Relaxed structures: Fd-3m Mg2GeO4(110) on Fm-3m Li2Te(110)

2 cells of Mg2GeO4(110) on 3 of Li2Te(110), with [001] along [1-1-2]; the film is strained by −3.4% and −3.4% in the plane and +2.3% along its normal. The learned potential PET-MAD placed the film on the substrate, for up to three pairs of terminations. DFT then relaxed up to 6 Å on each side of the interface, with the rest of the substrate held and the rest of the film rigid, and the same atoms of each slab alone.

The interface (28 Ge, 48 Li, 56 Mg, 112 O and 24 Te atoms), relaxed in r2SCAN+rVV10:
268
Lattice="4.5849 6.484 0 -9.1698 6.484 0 0 0 53.76" pbc="T T F"
Te -2.284 3.242 7.362
Te -6.869 9.726 7.362
Te -2.284 9.726 7.362
Li 0.009 1.809 7.534
Li -4.578 4.674 7.536
Li 0.007 4.674 7.536
Li -4.576 8.293 7.534
Li 0.009 8.293 7.534
Li -4.578 11.158 7.536
Li -2.291 1.647 9.64
Li -2.292 4.837 9.635
Li 2.293 4.837 9.635
Te -9.167 6.484 9.623
Te -4.582 6.484 9.623
Te 0.003 6.484 9.623
Li -6.876 8.131 9.64
Li -2.291 8.131 9.64
Li -2.292 11.321 9.635
Li 0 1.621 11.93
Te -2.292 3.242 11.93
Te 2.292 3.242 11.93
Li -4.585 4.863 11.93
Li 0 4.863 11.93
Li -4.585 8.105 11.93
Li 0 8.105 11.93
Te -2.292 9.726 11.93
Li -4.585 11.347 11.93
Te 0 0 14.222
Li -2.292 1.621 14.222
Li -6.877 4.863 14.222
Li -2.292 4.863 14.222
Li 2.292 4.863 14.222
Te -4.585 6.484 14.222
Te 0 6.484 14.222
Li -6.877 8.105 14.222
Li -2.292 8.105 14.222
Li 0 1.621 16.515
Te -2.292 3.242 16.515
Te 2.292 3.242 16.515
Li -4.585 4.863 16.515
Li 0 4.863 16.515
Li -4.585 8.105 16.515
Li 0 8.105 16.515
Te -2.292 9.726 16.515
Li -4.585 11.347 16.515
Te 0 0 18.807
Li -2.292 1.621 18.807
Li -6.877 4.863 18.807
Li -2.292 4.863 18.807
Li 2.292 4.863 18.807
Te -4.585 6.484 18.807
Te 0 6.484 18.807
Li -6.877 8.105 18.807
Li -2.292 8.105 18.807
Li 0.015 4.541 20.705
Li -4.536 11.071 20.714
Li -0.072 8.188 20.938
Te -6.751 9.676 21.005
Te -2.382 3.208 21.055
Li -4.718 4.779 21.094
Li -4.585 8.01 21.206
Li 0.052 1.755 21.381
Te -2.358 9.692 21.402
Te 0.147 6.21 22.678
Li -2.252 5.189 22.837
Li 2.188 4.47 23.548
Te -4.556 6.308 23.896
Li -0.143 8.418 24.172
Te 0.486 2.346 24.323
Mg -3.638 8.841 24.755
Li 2.721 7.353 24.876
Li -1.54 10.665 24.93
Li -4.399 12.407 24.905
O 2.921 5.474 25.152
O -1.658 8.757 25.205
O -3.559 10.721 25.245
Mg 0.133 5.846 25.279
O 0.928 7.564 25.439
Ge 2.608 4.755 26.706
O -1.373 6.317 26.654
O -3.709 8.027 26.719
Mg -7.231 8.081 26.745
O -6.006 9.591 26.73
O -3.703 3.364 26.814
O -5.988 4.841 26.779
O 0.814 4.785 26.788
O -8.313 6.445 26.753
Mg -4.882 6.438 26.809
Ge -1.936 8.012 26.752
O -1.452 1.6 26.872
Mg -0.278 3.13 26.89
Ge -3.147 11.292 26.851
Mg -2.587 4.856 26.983
Ge 1.413 8.203 26.958
Mg -0.302 0.704 28.199
Mg -4.91 4.015 28.221
O 3.127 5.555 28.23
O -6.044 7.233 28.24
O -1.422 8.807 28.248
Mg -4.875 8.868 28.188
O 0.873 2.366 28.298
O -1.419 4.002 28.313
Mg -0.243 5.616 28.272
O -3.735 5.689 28.294
O 0.839 7.267 28.349
O -3.709 10.47 28.303
O -8.336 6.443 29.75
Mg 2.016 6.414 29.75
Mg -4.882 11.278 29.748
O -1.4 1.544 29.765
O -3.747 3.226 29.751
Ge -1.992 3.19 29.788
Ge 1.43 3.158 29.771
O -5.988 4.801 29.754
O 0.836 4.81 29.775
Ge -3.168 6.434 29.793
O -1.418 6.402 29.755
Ge -6.582 6.459 29.751
O -3.764 8.073 29.754
Mg -0.288 8.053 29.785
O -5.99 9.629 29.758
Mg -2.581 9.667 29.757
O 3.144 5.607 31.245
O 0.868 7.245 31.245
O -1.441 8.849 31.245
O -3.717 10.487 31.245
Mg -0.287 0.752 31.253
O 0.867 2.382 31.26
Mg -4.872 3.994 31.253
O -1.442 3.987 31.261
O -3.717 5.624 31.26
Mg -0.286 5.616 31.253
O -6.027 7.229 31.261
Mg -4.871 8.858 31.253
O -1.423 1.548 32.739
O -3.746 3.197 32.739
Mg -0.287 3.185 32.739
O -6.008 4.79 32.739
Mg -2.58 4.805 32.739
O 0.851 4.821 32.739
Ge 2.6 4.828 32.739
O -8.331 6.439 32.739
Mg -4.872 6.427 32.739
O -1.413 6.413 32.739
Mg -7.165 8.047 32.739
Ge 1.413 8.025 32.74
O -3.734 8.063 32.739
Ge -1.985 8.07 32.739
O -5.998 9.655 32.739
Ge -3.172 11.267 32.74
Mg -0.286 0.753 34.225
O 0.868 2.382 34.218
Mg -4.871 3.995 34.225
O -1.441 3.986 34.218
O -3.717 5.624 34.218
Mg -0.287 5.615 34.225
O 3.143 5.608 34.233
O -6.026 7.228 34.218
O 0.867 7.245 34.233
O -1.442 8.85 34.233
Mg -4.872 8.857 34.225
O -3.717 10.487 34.233
O -1.413 1.55 35.711
O -3.734 3.2 35.711
Ge -1.985 3.207 35.711
Ge 1.413 3.162 35.712
O -5.998 4.792 35.711
O 0.839 4.818 35.711
O -8.319 6.442 35.711
Ge -6.57 6.449 35.711
Ge -3.172 6.404 35.712
O -1.423 6.411 35.711
Mg 2.005 6.426 35.712
Mg -0.287 8.048 35.712
O -3.746 8.06 35.711
O -6.008 9.653 35.711
Mg -2.58 9.668 35.712
Mg -4.872 11.29 35.712
Mg -0.287 0.752 37.197
O 0.867 2.382 37.205
Mg -4.872 3.994 37.197
O -1.442 3.987 37.205
O -3.717 5.624 37.205
Mg -0.286 5.616 37.198
O 3.144 5.607 37.19
O -6.027 7.229 37.205
O 0.868 7.245 37.19
O -1.441 8.849 37.19
Mg -4.871 8.858 37.198
O -3.717 10.487 37.19
O -1.423 1.548 38.683
O -3.746 3.197 38.683
Mg -0.287 3.185 38.684
O -6.008 4.79 38.683
Mg -2.58 4.805 38.684
O 0.851 4.821 38.683
Ge 2.6 4.828 38.683
O -8.331 6.439 38.683
Mg -4.872 6.427 38.684
O -1.413 6.413 38.684
Mg -7.165 8.047 38.684
Ge 1.413 8.025 38.684
O -3.734 8.063 38.683
Ge -1.985 8.07 38.683
O -5.998 9.655 38.684
Ge -3.172 11.267 38.684
Mg -0.286 0.753 40.17
O 0.868 2.382 40.162
Mg -4.871 3.995 40.17
O -1.441 3.986 40.162
O -3.717 5.624 40.162
Mg -0.287 5.615 40.169
O 3.143 5.608 40.177
O -6.026 7.228 40.162
O 0.867 7.245 40.177
O -1.442 8.85 40.177
Mg -4.872 8.857 40.169
O -3.717 10.487 40.177
Ge -2.032 3.17 41.602
Ge 1.442 3.204 41.601
O 0.858 4.846 41.645
Ge -6.617 6.412 41.602
Ge -3.143 6.446 41.601
O -3.727 8.088 41.645
O -1.414 1.53 41.669
O -3.778 3.2 41.676
O -5.999 4.772 41.669
O -8.363 6.441 41.676
O -1.397 6.398 41.697
Mg 2.015 6.423 41.678
Mg -0.293 8.036 41.721
O -5.982 9.64 41.697
Mg -2.57 9.665 41.678
Mg -4.878 11.278 41.721
O 0.787 2.384 42.998
O -1.409 4.031 43.007
O -3.798 5.626 42.998
O -5.994 7.273 43.007
O 0.926 7.272 43.144
O -3.659 10.514 43.144
Mg -0.151 5.612 43.243
Mg -4.736 8.854 43.243
Mg -0.419 0.712 43.297
Mg -5.004 3.954 43.297
O 3.177 5.477 43.379
O -1.408 8.719 43.379
Mg -2.578 4.911 44.241
Mg -7.163 8.153 44.241
Mg -0.348 3.153 44.359
Mg -4.933 6.395 44.359
O -3.649 3.472 44.616
O -8.234 6.714 44.616
Ge 1.364 8.277 44.588
Ge -3.221 11.519 44.588
O -1.491 1.702 44.718
O 0.842 4.56 44.708
O -6.076 4.944 44.718
O -3.743 7.802 44.708
O -1.393 6.168 44.924
O -5.978 9.41 44.924
Ge 2.84 4.714 45.021
Ge -1.745 7.956 45.021
O 0.239 7.762 45.799
O -4.346 11.004 45.799
Mg 0.528 5.906 46.095
Mg -4.057 9.148 46.095
O 2.393 5.583 46.433
O -2.192 8.825 46.433

The strained slab of Fd-3m Mg2GeO4(110) alone (28 Ge, 56 Mg and 112 O atoms), relaxed in r2SCAN+rVV10:
196
Lattice="4.5849 6.484 0 -9.1698 6.484 0 0 0 34.56" pbc="T T F"
O 3.383 4.892 6.558
O -1.202 8.134 6.558
Mg -0.287 6.469 6.897
Mg -4.872 9.711 6.897
O 1.563 6.83 7.182
O -3.022 10.072 7.182
Ge 2.408 5.035 7.965
Ge -2.178 8.278 7.965
O 0.602 4.759 8.057
O -3.983 8.001 8.056
O -3.593 3.177 8.261
O -1.662 6.328 8.284
O -8.178 6.419 8.261
O -6.247 9.57 8.284
O -1.196 1.734 8.37
O -5.781 4.976 8.37
Ge 1.661 8.063 8.394
Ge -2.924 11.305 8.394
Mg -2.593 4.732 8.619
Mg -7.178 7.973 8.619
Mg -0.187 3.221 8.738
Mg -4.772 6.463 8.737
O 3.011 5.595 9.612
O -1.574 8.837 9.611
Mg -0.29 0.62 9.694
Mg -4.875 3.863 9.694
Mg -0.34 5.741 9.745
Mg -4.925 8.983 9.745
O 0.865 7.31 9.838
O -3.72 10.552 9.838
O 0.892 2.309 9.985
O -1.412 4.027 9.977
O -3.693 5.551 9.985
O -5.997 7.269 9.977
O -1.405 1.519 11.311
O -3.768 3.19 11.317
O -5.99 4.761 11.311
O 0.815 4.83 11.288
O -8.353 6.432 11.317
O -1.396 6.439 11.343
Mg 1.99 6.42 11.27
O -3.77 8.072 11.288
Mg -0.301 8.057 11.306
O -5.981 9.681 11.343
Mg -2.595 9.662 11.27
Mg -4.886 11.299 11.306
Ge -2.015 3.157 11.388
Ge 1.445 3.2 11.388
Ge -6.6 6.399 11.388
Ge -3.14 6.442 11.388
Mg -0.292 0.753 12.822
O 0.863 2.383 12.83
Mg -4.877 3.995 12.822
O -1.447 3.987 12.83
O -3.722 5.625 12.83
Mg -0.291 5.616 12.823
O 3.139 5.608 12.815
O -6.032 7.229 12.83
O 0.863 7.246 12.815
Mg -4.876 8.858 12.823
O -1.446 8.85 12.815
O -3.722 10.488 12.815
O -1.428 1.549 14.309
O -3.751 3.198 14.308
Mg -0.292 3.186 14.309
O -6.013 4.791 14.309
Mg -2.585 4.806 14.309
O 0.846 4.822 14.308
Ge 2.595 4.829 14.309
O -8.336 6.44 14.308
Mg -4.877 6.428 14.309
O -1.418 6.414 14.309
Mg -7.17 8.048 14.309
Ge 1.408 8.026 14.309
O -3.739 8.064 14.308
Ge -1.99 8.071 14.309
O -6.003 9.656 14.309
Ge -3.177 11.268 14.309
Mg -0.291 0.753 15.795
O 0.863 2.383 15.787
Mg -4.876 3.995 15.795
O -1.446 3.987 15.787
O -3.722 5.625 15.787
Mg -0.292 5.616 15.794
O 3.138 5.608 15.802
O -6.031 7.229 15.787
O 0.863 7.246 15.802
Mg -4.877 8.858 15.794
O -1.447 8.851 15.802
O -3.722 10.488 15.802
O -1.418 1.551 17.281
O -3.739 3.201 17.28
Ge -1.99 3.208 17.281
Ge 1.408 3.163 17.281
O -6.003 4.793 17.281
O 0.834 4.819 17.28
O -8.324 6.443 17.28
Ge -6.575 6.45 17.281
Ge -3.177 6.405 17.281
O -1.428 6.412 17.281
Mg 2 6.427 17.281
Mg -0.292 8.049 17.281
O -3.751 8.061 17.28
O -6.013 9.654 17.281
Mg -2.585 9.669 17.281
Mg -4.877 11.291 17.281
Mg -0.292 0.753 18.766
O 0.863 2.383 18.774
Mg -4.877 3.995 18.766
O -1.447 3.987 18.774
O -3.722 5.625 18.774
Mg -0.291 5.616 18.767
O 3.139 5.608 18.759
O -6.032 7.229 18.774
O 0.863 7.246 18.759
Mg -4.876 8.858 18.767
O -1.446 8.85 18.759
O -3.722 10.488 18.759
O -1.428 1.549 20.253
O -3.751 3.198 20.253
Mg -0.292 3.186 20.253
O -6.013 4.791 20.253
Mg -2.585 4.806 20.253
O 0.846 4.822 20.253
Ge 2.595 4.829 20.253
O -8.336 6.44 20.253
Mg -4.877 6.428 20.253
O -1.418 6.414 20.253
Mg -7.17 8.048 20.253
Ge 1.408 8.026 20.253
O -3.739 8.064 20.253
Ge -1.99 8.071 20.253
O -6.003 9.656 20.253
Ge -3.177 11.268 20.253
Mg -0.291 0.753 21.739
O 0.863 2.383 21.731
Mg -4.876 3.995 21.739
O -1.446 3.987 21.731
O -3.722 5.625 21.731
Mg -0.292 5.616 21.739
O 3.138 5.608 21.747
O -6.031 7.229 21.731
O 0.863 7.246 21.746
Mg -4.877 8.858 21.739
O -1.447 8.851 21.747
O -3.722 10.488 21.746
O -1.419 1.531 23.238
O -3.783 3.2 23.245
Ge -2.037 3.171 23.171
Ge 1.437 3.205 23.17
O -6.004 4.773 23.238
O 0.853 4.847 23.214
O -8.368 6.442 23.245
Ge -6.622 6.413 23.171
Ge -3.148 6.447 23.17
Mg 2.01 6.423 23.248
O -3.732 8.089 23.214
Mg -2.575 9.665 23.248
O -1.402 6.399 23.267
Mg -0.298 8.037 23.29
O -5.987 9.641 23.267
Mg -4.883 11.279 23.29
O 0.782 2.385 24.567
O -1.414 4.031 24.577
O -3.803 5.627 24.567
O -5.999 7.274 24.577
O 0.921 7.272 24.713
O -3.664 10.514 24.713
Mg -0.156 5.613 24.813
Mg -4.741 8.855 24.813
Mg -0.424 0.713 24.867
Mg -5.009 3.955 24.867
O 3.172 5.478 24.948
O -1.413 8.72 24.948
Mg -2.583 4.911 25.81
Mg -7.168 8.153 25.81
Mg -0.353 3.153 25.929
Mg -4.938 6.396 25.929
O -3.654 3.473 26.186
O -8.239 6.715 26.186
Ge 1.359 8.278 26.157
Ge -3.226 11.52 26.157
O -1.496 1.703 26.287
O 0.837 4.561 26.277
O -6.081 4.945 26.287
O -3.748 7.803 26.277
O -1.398 6.169 26.494
O -5.983 9.411 26.494
Ge 2.835 4.715 26.59
Ge -1.75 7.957 26.59
O 0.234 7.763 27.368
O -4.351 11.005 27.368
Mg 0.523 5.907 27.664
Mg -4.062 9.149 27.664
O 2.388 5.584 28.003
O -2.197 8.826 28.003

The interface (28 Ge, 48 Li, 56 Mg, 112 O and 24 Te atoms), relaxed in r2SCAN+rVV10:
268
Lattice="4.5849 6.484 0 -9.1698 6.484 0 0 0 51.84" pbc="T T F"
Te -2.284 3.242 6.581
Te -6.869 9.726 6.581
Te -2.284 9.726 6.581
Li 0.009 1.809 6.753
Li -4.578 4.674 6.755
Li 0.007 4.674 6.755
Li -4.576 8.293 6.753
Li 0.009 8.293 6.753
Li -4.578 11.158 6.755
Te -9.167 6.484 8.841
Te -4.582 6.484 8.841
Te 0.003 6.484 8.841
Li -2.291 1.647 8.859
Li -2.292 4.837 8.854
Li 2.293 4.837 8.854
Li -6.876 8.131 8.859
Li -2.291 8.131 8.859
Li -2.292 11.321 8.854
Li 0 1.621 11.149
Te -2.292 3.242 11.149
Te 2.292 3.242 11.149
Li -4.585 4.863 11.149
Li 0 4.863 11.149
Li -4.585 8.105 11.149
Li 0 8.105 11.149
Te -2.292 9.726 11.149
Li -4.585 11.347 11.149
Te 0 0 13.441
Li -2.292 1.621 13.441
Li -6.877 4.863 13.441
Li -2.292 4.863 13.441
Li 2.292 4.863 13.441
Te -4.585 6.484 13.441
Te 0 6.484 13.441
Li -6.877 8.105 13.441
Li -2.292 8.105 13.441
Li 0 1.621 15.733
Te -2.292 3.242 15.733
Te 2.292 3.242 15.733
Li -4.585 4.863 15.733
Li 0 4.863 15.733
Li -4.585 8.105 15.733
Li 0 8.105 15.733
Te -2.292 9.726 15.733
Li -4.585 11.347 15.733
Te 0 0 18.026
Li -2.292 1.621 18.026
Li -6.877 4.863 18.026
Li -2.292 4.863 18.026
Li 2.292 4.863 18.026
Te -4.585 6.484 18.026
Te 0 6.484 18.026
Li -6.877 8.105 18.026
Li -2.292 8.105 18.026
Li -4.477 4.634 20.093
Li -4.602 8.348 20.084
Li 0.134 1.791 20.208
Li 0.034 8.16 20.194
Li -4.489 11.327 20.152
Te -2.265 9.748 20.286
Te -2.241 3.151 20.427
Te 2.373 3.407 20.408
Li -0.054 4.901 20.42
Te -0.329 6.759 22.347
Te -8.543 6.466 22.385
Li 2.229 7.298 22.636
Li -2.389 10.637 22.819
Te -6.004 7.143 23.203
Li -2.189 8.192 23.613
Li -6.529 9.754 23.805
Li 1.173 5.475 24.009
Li -1.715 5.83 24.295
O -1.64 9.821 24.332
O 0.841 3.205 24.396
O -3.667 6.368 24.421
O 2.805 6.586 24.363
Mg -0.409 1.671 24.455
Mg -4.857 4.789 24.522
O -6.169 10.342 25.726
Ge -2.086 3.987 25.791
Mg 3.934 5.569 25.796
O -8.506 7.093 25.806
O -1.581 7.135 25.806
O -3.949 8.762 25.823
O -1.586 2.244 25.945
O -3.932 3.78 25.905
O 0.68 5.53 25.877
Ge -6.753 7.071 25.864
Mg -0.571 8.773 25.908
Mg -2.746 10.303 25.944
Ge 1.236 3.876 25.973
O -6.162 5.436 25.959
Ge -3.336 7.143 25.971
Mg 1.827 7.153 26.001
Mg -0.51 6.273 27.318
O -6.229 7.915 27.319
Mg -5.081 9.563 27.266
O -3.932 11.218 27.301
Mg -0.474 1.433 27.392
O 0.702 3.053 27.423
Mg -5.02 4.629 27.41
O -3.912 6.312 27.412
O 2.956 6.277 27.402
O 0.636 7.936 27.377
O -1.661 9.521 27.416
O -1.644 4.654 27.468
O -3.958 8.771 28.84
O -6.166 10.337 28.836
Ge -3.372 11.932 28.846
O -1.608 2.199 28.883
O -3.952 3.867 28.9
Mg -0.497 3.87 28.874
O -6.2 5.462 28.862
Mg -2.759 5.473 28.88
O 0.651 5.514 28.864
Ge 2.396 5.502 28.89
O -8.519 7.112 28.86
Mg -5.066 7.111 28.866
O -1.601 7.1 28.868
Mg -7.348 8.73 28.885
Ge -2.202 8.737 28.901
Ge 1.224 8.703 28.868
Mg -0.478 1.435 30.361
O 0.676 3.065 30.353
Mg -5.063 4.677 30.361
O -1.633 4.669 30.353
O -3.909 6.307 30.353
Mg -0.479 6.298 30.36
O 2.951 6.29 30.368
O -6.218 7.911 30.353
O 0.676 7.928 30.368
Mg -5.063 9.54 30.36
O -1.634 9.532 30.368
O -3.909 11.17 30.368
O -1.605 2.232 31.847
Ge 1.221 3.844 31.847
O -3.926 3.883 31.846
Ge -2.177 3.889 31.847
O -6.19 5.474 31.847
O 0.647 5.501 31.846
O -8.511 7.125 31.846
Ge -6.762 7.131 31.847
Ge -3.364 7.086 31.847
O -1.615 7.094 31.847
Mg 1.813 7.109 31.847
O -3.938 8.743 31.846
Mg -0.479 8.731 31.847
O -6.2 10.336 31.847
Mg -2.772 10.351 31.847
Mg -5.064 11.973 31.847
Mg -0.478 1.435 33.332
O 0.676 3.065 33.34
Mg -5.063 4.677 33.332
O -1.634 4.669 33.34
O -3.909 6.307 33.34
Mg -0.478 6.298 33.333
O 2.952 6.29 33.325
O -6.218 7.911 33.34
O 0.676 7.928 33.325
Mg -5.063 9.54 33.333
O -1.633 9.532 33.325
O -3.909 11.17 33.325
O -1.615 2.231 34.819
O -3.938 3.88 34.819
Mg -0.479 3.868 34.819
O -6.2 5.473 34.819
Mg -2.772 5.488 34.819
O 0.659 5.504 34.819
Ge 2.408 5.51 34.819
O -8.523 7.122 34.819
Mg -5.064 7.11 34.819
O -1.605 7.095 34.819
Mg -7.356 8.73 34.819
O -3.926 8.746 34.819
Ge 1.221 8.707 34.819
Ge -2.177 8.752 34.819
O -6.19 10.337 34.819
Ge -3.364 11.949 34.819
Mg -0.478 1.435 36.305
O 0.676 3.065 36.297
Mg -5.063 4.677 36.305
O -1.633 4.669 36.297
O -3.909 6.307 36.297
Mg -0.479 6.298 36.305
O 2.951 6.29 36.312
O -6.218 7.911 36.297
O 0.676 7.928 36.312
Mg -5.063 9.54 36.305
O -1.634 9.532 36.312
O -3.909 11.17 36.312
O -1.605 2.232 37.791
Ge 1.221 3.844 37.791
O -3.926 3.883 37.791
Ge -2.177 3.889 37.791
O -6.19 5.474 37.791
O 0.647 5.501 37.791
O -8.511 7.125 37.791
Ge -6.762 7.131 37.791
Ge -3.364 7.086 37.791
O -1.615 7.094 37.791
Mg 1.813 7.109 37.791
O -3.938 8.743 37.791
Mg -0.479 8.731 37.791
O -6.2 10.336 37.791
Mg -2.772 10.351 37.791
Mg -5.064 11.973 37.791
Mg -0.478 1.435 39.277
O 0.676 3.065 39.285
Mg -5.063 4.677 39.277
O -1.634 4.669 39.285
O -3.909 6.307 39.285
Mg -0.478 6.298 39.277
O 2.952 6.29 39.27
O -6.218 7.911 39.285
O 0.676 7.928 39.27
Mg -5.063 9.54 39.277
O -1.633 9.532 39.27
O -3.909 11.17 39.27
Mg -0.434 3.87 40.746
Mg -2.783 5.532 40.747
Mg -5.019 7.112 40.746
Mg -7.368 8.774 40.747
O -1.62 2.232 40.789
O -3.933 3.866 40.788
O -6.205 5.474 40.789
O 0.651 5.536 40.757
Ge 2.401 5.508 40.768
O -8.518 7.108 40.788
O -1.573 7.11 40.757
Ge 1.204 8.678 40.777
O -3.934 8.778 40.757
Ge -2.184 8.751 40.768
O -6.158 10.352 40.757
Ge -3.381 11.921 40.777
O -1.615 4.691 42.128
O -6.2 7.933 42.128
O 2.956 6.297 42.236
O -1.629 9.539 42.236
Mg -0.49 1.421 42.265
O 0.653 3.036 42.262
Mg -5.075 4.663 42.265
O -3.932 6.278 42.262
Mg -0.464 6.318 42.325
O 0.71 7.98 42.343
Mg -5.049 9.56 42.325
O -3.875 11.222 42.343
Ge -2.252 3.794 43.411
Ge -6.837 7.036 43.411
O 0.602 5.467 43.723
O -1.622 7.039 43.723
O -3.983 8.709 43.723
O -6.207 10.281 43.723
O -1.635 2.27 43.822
Ge 1.228 3.849 43.832
O -3.895 3.863 43.824
O -6.22 5.512 43.822
Mg 1.824 6.951 43.811
O -8.48 7.105 43.824
Ge -3.357 7.091 43.832
Mg -0.635 8.689 43.809
Mg -2.76 10.193 43.811
Mg -5.22 11.931 43.809
Mg -0.389 1.565 45.249
Mg -4.974 4.807 45.249
O 3.115 6.519 45.164
O -1.47 9.761 45.164
O 0.686 3.08 45.264
O -3.899 6.322 45.264

The strained slab of Fd-3m Mg2GeO4(110) alone (28 Ge, 56 Mg and 112 O atoms), relaxed in r2SCAN+rVV10:
196
Lattice="4.5849 6.484 0 -9.1698 6.484 0 0 0 34.56" pbc="T T F"
Mg -0.309 1.663 6.806
O 0.77 3.183 6.827
Mg -4.894 4.905 6.806
O -3.815 6.425 6.827
O 3.193 6.615 6.929
O -1.392 9.857 6.929
O -1.551 2.37 8.267
Ge 1.31 3.95 8.26
O -3.813 3.969 8.267
O -6.136 5.612 8.267
Mg 1.908 7.048 8.278
O -8.398 7.211 8.267
Ge -3.275 7.192 8.26
Mg -0.555 8.79 8.279
Mg -2.677 10.29 8.278
Mg -5.139 12.032 8.279
O 0.689 5.57 8.373
O -1.541 7.148 8.374
O -3.896 8.812 8.373
O -6.126 10.39 8.374
Ge -2.183 3.876 8.709
Ge -6.768 7.118 8.709
Mg -0.405 1.526 9.818
O 0.738 3.141 9.835
Mg -4.99 4.768 9.818
O -3.847 6.383 9.835
Mg -0.382 6.42 9.766
O 0.794 8.084 9.752
Mg -4.967 9.662 9.766
O -3.791 11.326 9.752
O 3.041 6.399 9.857
O -1.544 9.641 9.857
O -1.534 4.792 9.971
O -6.119 8.034 9.971
O -1.535 2.332 11.304
O -3.853 3.97 11.304
O -6.12 5.574 11.304
O 0.735 5.641 11.336
Ge 2.486 5.614 11.33
O -8.438 7.213 11.304
O -1.489 7.214 11.336
Ge 1.289 8.783 11.322
O -3.85 8.883 11.336
Ge -2.099 8.856 11.33
O -6.074 10.456 11.336
Ge -3.296 12.025 11.322
Mg -0.35 3.973 11.352
Mg -2.7 5.636 11.351
Mg -4.934 7.215 11.352
Mg -7.285 8.878 11.351
Mg -0.394 1.539 12.823
O 0.76 3.169 12.815
Mg -4.979 4.782 12.823
O -1.549 4.773 12.815
O -3.825 6.411 12.815
Mg -0.395 6.402 12.822
O 3.035 6.394 12.83
O -6.134 8.015 12.815
O 0.759 8.032 12.83
Mg -4.98 9.644 12.822
O -1.55 9.636 12.83
O -3.825 11.274 12.83
O -1.521 2.337 14.309
Ge 1.305 3.949 14.309
O -3.843 3.987 14.308
Ge -2.093 3.994 14.309
O -6.106 5.579 14.309
O 0.731 5.605 14.309
O -8.427 7.229 14.308
Ge -6.678 7.236 14.309
Ge -3.28 7.191 14.309
O -1.531 7.198 14.309
Mg 1.897 7.213 14.309
O -3.854 8.847 14.309
Mg -0.395 8.835 14.309
O -6.116 10.44 14.309
Mg -2.688 10.455 14.309
Mg -4.98 12.077 14.309
Mg -0.395 1.539 15.794
O 0.759 3.169 15.802
Mg -4.98 4.781 15.794
O -1.55 4.774 15.802
O -3.826 6.411 15.802
Mg -0.394 6.402 15.795
O 3.036 6.394 15.787
O -6.135 8.015 15.802
O 0.76 8.032 15.787
Mg -4.979 9.644 15.795
O -1.549 9.636 15.787
O -3.825 11.274 15.787
Ge -3.28 2.328 17.281
O -1.531 2.335 17.281
O -3.854 3.984 17.281
Mg -0.395 3.972 17.281
Ge -7.865 5.57 17.281
O -6.116 5.577 17.281
Mg -2.688 5.592 17.281
O 0.742 5.608 17.28
Ge 2.492 5.615 17.281
O -8.439 7.226 17.281
Mg -4.98 7.214 17.281
O -1.521 7.2 17.281
Mg -7.273 8.834 17.281
O -3.843 8.85 17.28
Ge -2.093 8.857 17.281
O -6.106 10.442 17.281
Mg -0.394 1.539 18.767
O 0.76 3.169 18.759
Mg -4.979 4.782 18.767
O -1.549 4.773 18.759
O -3.825 6.411 18.759
Mg -0.395 6.402 18.767
O 3.035 6.394 18.774
O -6.134 8.015 18.759
O 0.759 8.032 18.774
Mg -4.98 9.644 18.767
O -1.55 9.636 18.774
O -3.825 11.274 18.774
O -1.521 2.337 20.253
Ge 1.305 3.949 20.253
O -3.843 3.987 20.253
Ge -2.093 3.994 20.253
O -6.106 5.579 20.253
O 0.731 5.605 20.253
O -8.427 7.229 20.253
Ge -6.678 7.236 20.253
Ge -3.28 7.191 20.253
O -1.531 7.198 20.253
Mg 1.897 7.213 20.253
O -3.854 8.847 20.253
Mg -0.395 8.835 20.253
O -6.116 10.44 20.253
Mg -2.688 10.455 20.253
Mg -4.98 12.077 20.253
Mg -0.395 1.539 21.739
O 0.759 3.169 21.747
Mg -4.98 4.781 21.739
O -1.55 4.774 21.747
O -3.826 6.411 21.747
Mg -0.394 6.402 21.739
O 3.036 6.394 21.731
O -6.135 8.015 21.747
O 0.76 8.032 21.732
Mg -4.979 9.644 21.739
O -1.549 9.636 21.731
O -3.825 11.274 21.732
Mg -0.351 3.974 23.208
Mg -2.7 5.636 23.209
O 0.735 5.64 23.219
Ge 2.485 5.613 23.23
Mg -4.936 7.216 23.208
O -1.489 7.215 23.218
Ge 1.288 8.783 23.239
Mg -7.285 8.878 23.209
O -3.85 8.882 23.219
Ge -2.1 8.855 23.23
O -6.074 10.457 23.218
Ge -3.297 12.025 23.239
O -1.537 2.336 23.251
O -3.85 3.97 23.25
O -6.121 5.578 23.251
O -8.435 7.212 23.25
O -1.531 4.795 24.59
O -6.116 8.037 24.59
Mg -0.406 1.525 24.727
O 0.737 3.14 24.724
Mg -4.991 4.767 24.727
O -3.848 6.382 24.724
O 3.04 6.402 24.698
O -1.545 9.644 24.698
Mg -0.38 6.423 24.788
O 0.793 8.085 24.805
Mg -4.965 9.665 24.788
O -3.792 11.327 24.805
Ge -2.168 3.898 25.873
Ge -6.753 7.14 25.873
O 0.686 5.571 26.185
O -1.538 7.143 26.185
O -3.899 8.813 26.185
O -6.123 10.385 26.185
O -1.551 2.374 26.284
O -3.811 3.968 26.286
Ge 1.312 3.953 26.294
O -6.136 5.616 26.284
Mg 1.908 7.056 26.273
O -8.396 7.21 26.286
Ge -3.273 7.195 26.294
Mg -0.551 8.793 26.271
Mg -2.677 10.298 26.273
Mg -5.136 12.035 26.271
O 3.198 6.624 27.626
O -1.387 9.866 27.626
Mg -0.305 1.669 27.711
O 0.769 3.185 27.726
Mg -4.89 4.911 27.711
O -3.815 6.427 27.726
